Relaxed surfaces of Al2C3N6 (C2/m)

Miller indices refer to the conventional cell with roughly a = 5.4 Å, b = 9.3 Å, c = 4.9 Å, beta = 111.5°. A slab's termination, or an adsorbate's site, needn't be the most stable one. Unless it was free, the lattice is the bulk crystal's, which may come from another functional.

A (13-1) slab (10 Al, 15 C and 30 N atoms), relaxed in r2SCAN:
55
Lattice="5.8303 0 0 0.8237 7.9285 0 0 0 25.1507" pbc="T T F"
N 1.793 0.782 6.962
C 2.899 1.191 7.097
N 4.764 5.317 7.073
N 4.053 1.71 7.225
N 6.121 2.98 7.503
C 5.448 6.198 7.498
Al 5.832 0.985 7.665
C 1.358 3.505 7.74
Al 4.293 3.604 7.696
N 6.161 7.093 8.005
N 2.423 3.983 8.08
N 0.467 0.96 9.544
N 4.398 3.896 9.654
N 2.724 6.36 9.831
C 5.435 4.447 9.983
Al 0.825 7.022 9.952
C 1.231 1.738 10.088
Al 2.518 4.368 10.111
N 0.644 5.032 10.218
C 3.757 6.915 10.162
N 1.984 2.517 10.631
N 4.791 7.412 10.574
N 2.955 4.386 12.049
N 1.038 7.395 12.004
N 4.367 1.87 12.393
C 2.072 7.887 12.417
Al 2.483 2.519 12.592
C 3.739 5.152 12.575
Al 4.995 7.786 12.559
C 5.406 2.418 12.733
N 2.287 0.506 12.758
N 0.609 2.91 13.146
N 4.523 5.919 13.102
N 5.494 7.788 14.52
N 2.687 2.893 14.577
N 1.003 5.273 14.933
C 3.721 3.39 14.989
Al 4.96 5.937 15.04
C 5.423 0.639 15.063
Al 0.822 3.283 15.199
C 2.043 5.857 15.168
N 4.754 3.945 15.32
N 3.079 6.409 15.496
N 0.356 1.416 15.606
N 1.317 3.212 17.145
N 5.055 6.322 17.071
C 6.12 6.8 17.411
Al 0.822 1.392 17.486
Al 3.185 6.701 17.455
N 1.357 7.325 17.648
C 2.03 4.107 17.652
N 2.602 0.667 17.925
C 3.755 1.185 18.054
N 2.714 4.988 18.078
N 4.861 1.594 18.189

A (110) slab (6 Al, 9 C and 18 N atoms), relaxed in r2SCAN:
33
Lattice="4.9365 0 0 0.9963 5.3237 0 0 0 26.5382" pbc="T T F"
N 2.449 3.296 7.163
C 3.547 2.987 7.534
N 4.682 2.703 7.969
Al 1.129 4.007 8.322
N 3.812 0.102 8.737
N 1.383 0.237 8.794
C 2.59 0.167 8.76
Al 4.988 1.508 9.532
N 1.39 2.973 9.917
C 2.5 2.683 10.329
N 3.592 2.329 10.718
N 0.394 0.665 11.393
C 1.474 0.356 11.864
N 2.56 0.121 12.374
Al 3.955 1.578 12.555
N 5.199 3.013 13.164
C 1.472 2.945 13.269
N 2.682 2.877 13.374
Al 3.925 4.312 13.983
N 4.324 0.445 14.164
C 0.473 0.21 14.674
N 2.549 5.225 15.145
N 4.288 3.561 15.82
C 5.38 3.207 16.21
N 1.554 2.917 16.622
Al 2.893 4.382 17.006
N 0.565 0.329 17.744
C 4.294 0.399 17.778
N 3.072 0.465 17.801
Al 1.814 1.883 18.216
N 3.198 3.187 18.569
C 4.334 2.903 19.004
N 0.494 2.594 19.375

A (100) slab (10 Al, 15 C and 30 N atoms), relaxed in r2SCAN:
55
Lattice="4.9365 0 0 0 9.383 0 0 0 25.1159" pbc="T T F"
N 1.399 2.727 6.943
N 1.399 6.656 6.943
N 4.021 0 7.225
C 2.779 0 7.407
C 2.484 2.786 7.458
C 2.484 6.597 7.458
N 1.598 0 7.584
Al 0.137 1.557 7.688
Al 0.137 7.826 7.688
N 3.595 2.777 8.024
N 3.595 6.606 8.024
N 0.375 1.729 9.577
N 0.375 7.654 9.577
N 0.247 4.691 9.819
C 1.456 4.691 9.942
Al 3.923 3.151 9.984
Al 3.923 6.232 9.984
C 1.478 1.72 10.097
N 2.667 4.691 10.075
C 1.478 7.663 10.097
N 2.572 1.781 10.616
N 2.572 7.602 10.616
N 4.333 2.944 11.987
N 4.333 6.439 11.987
N 4.202 0 12.428
C 0.476 0 12.558
Al 2.944 1.562 12.558
C 0.476 2.992 12.558
C 0.476 6.391 12.558
Al 2.944 7.821 12.558
N 1.686 0 12.688
N 1.555 2.944 13.129
N 1.555 6.439 13.129
N 3.316 1.781 14.5
N 3.316 7.602 14.5
C 4.41 1.72 15.019
N 3.221 4.691 15.041
C 4.41 7.663 15.019
Al 1.965 3.151 15.132
Al 1.965 6.232 15.132
C 4.432 4.691 15.174
N 0.705 4.691 15.296
N 0.576 1.729 15.539
N 0.576 7.654 15.539
N 2.293 2.777 17.092
N 2.293 6.606 17.092
Al 0.815 1.557 17.428
Al 0.815 7.826 17.428
N 4.29 0 17.531
C 3.109 0 17.709
C 3.404 2.786 17.658
C 3.404 6.597 17.658
N 1.867 0 17.891
N 4.489 2.727 18.173
N 4.489 6.656 18.173

A (22-1) slab (10 Al, 15 C and 30 N atoms), relaxed in r2SCAN:
55
Lattice="5.4161 0 0 0.8885 9.3079 0 0 0 25.1043" pbc="T T F"
N 5.711 8.852 6.649
C 5.966 7.663 6.822
N 0.814 6.488 6.984
N 2.86 2.04 7.235
Al 3.896 0.619 7.738
C 2.445 3.061 7.708
N 2.073 4.123 8.234
Al 0.548 5.317 8.36
N 4.107 6.311 8.809
C 4.065 7.512 8.889
N 4.101 8.734 9.039
C 4.85 2.701 9.245
N 4.824 3.923 9.185
N 4.772 1.483 9.277
Al 3.12 4.912 9.748
N 1.484 6.05 9.865
C 1.315 7.18 10.28
Al 4.048 0.128 10.716
N 1.148 8.305 10.707
N 2.373 1.17 11.115
C 2.413 2.387 11.084
N 2.547 3.597 11.12
N 3.846 5.707 11.567
C 3.905 6.914 11.717
N 3.897 8.132 11.824
N 5.098 0.998 12.141
Al 2.207 9.166 12.204
C 4.962 2.133 12.552
Al 3.19 4.408 12.9
N 4.826 3.268 12.963
N 1.499 5.443 13.28
C 1.492 6.66 13.387
N 1.551 7.867 13.538
N 1.961 0.669 13.984
C 2.095 1.879 14.02
N 2.135 3.096 13.989
Al 0.46 4.138 14.388
N 4.249 5.269 14.398
C 4.081 6.394 14.824
N 3.912 7.524 15.239
Al 2.277 8.662 15.356
N 5.152 2.783 15.827
N 5.1 0.343 15.919
C 5.074 1.565 15.859
N 1.295 4.84 16.065
C 1.331 6.062 16.215
N 1.29 7.263 16.295
Al 4.849 8.257 16.744
N 2.435 0.143 16.87
C 2.063 1.205 17.396
Al 0.612 3.647 17.367
N 1.648 2.227 17.869
N 4.583 7.086 18.12
C 4.846 5.911 18.282
N 5.102 4.722 18.455
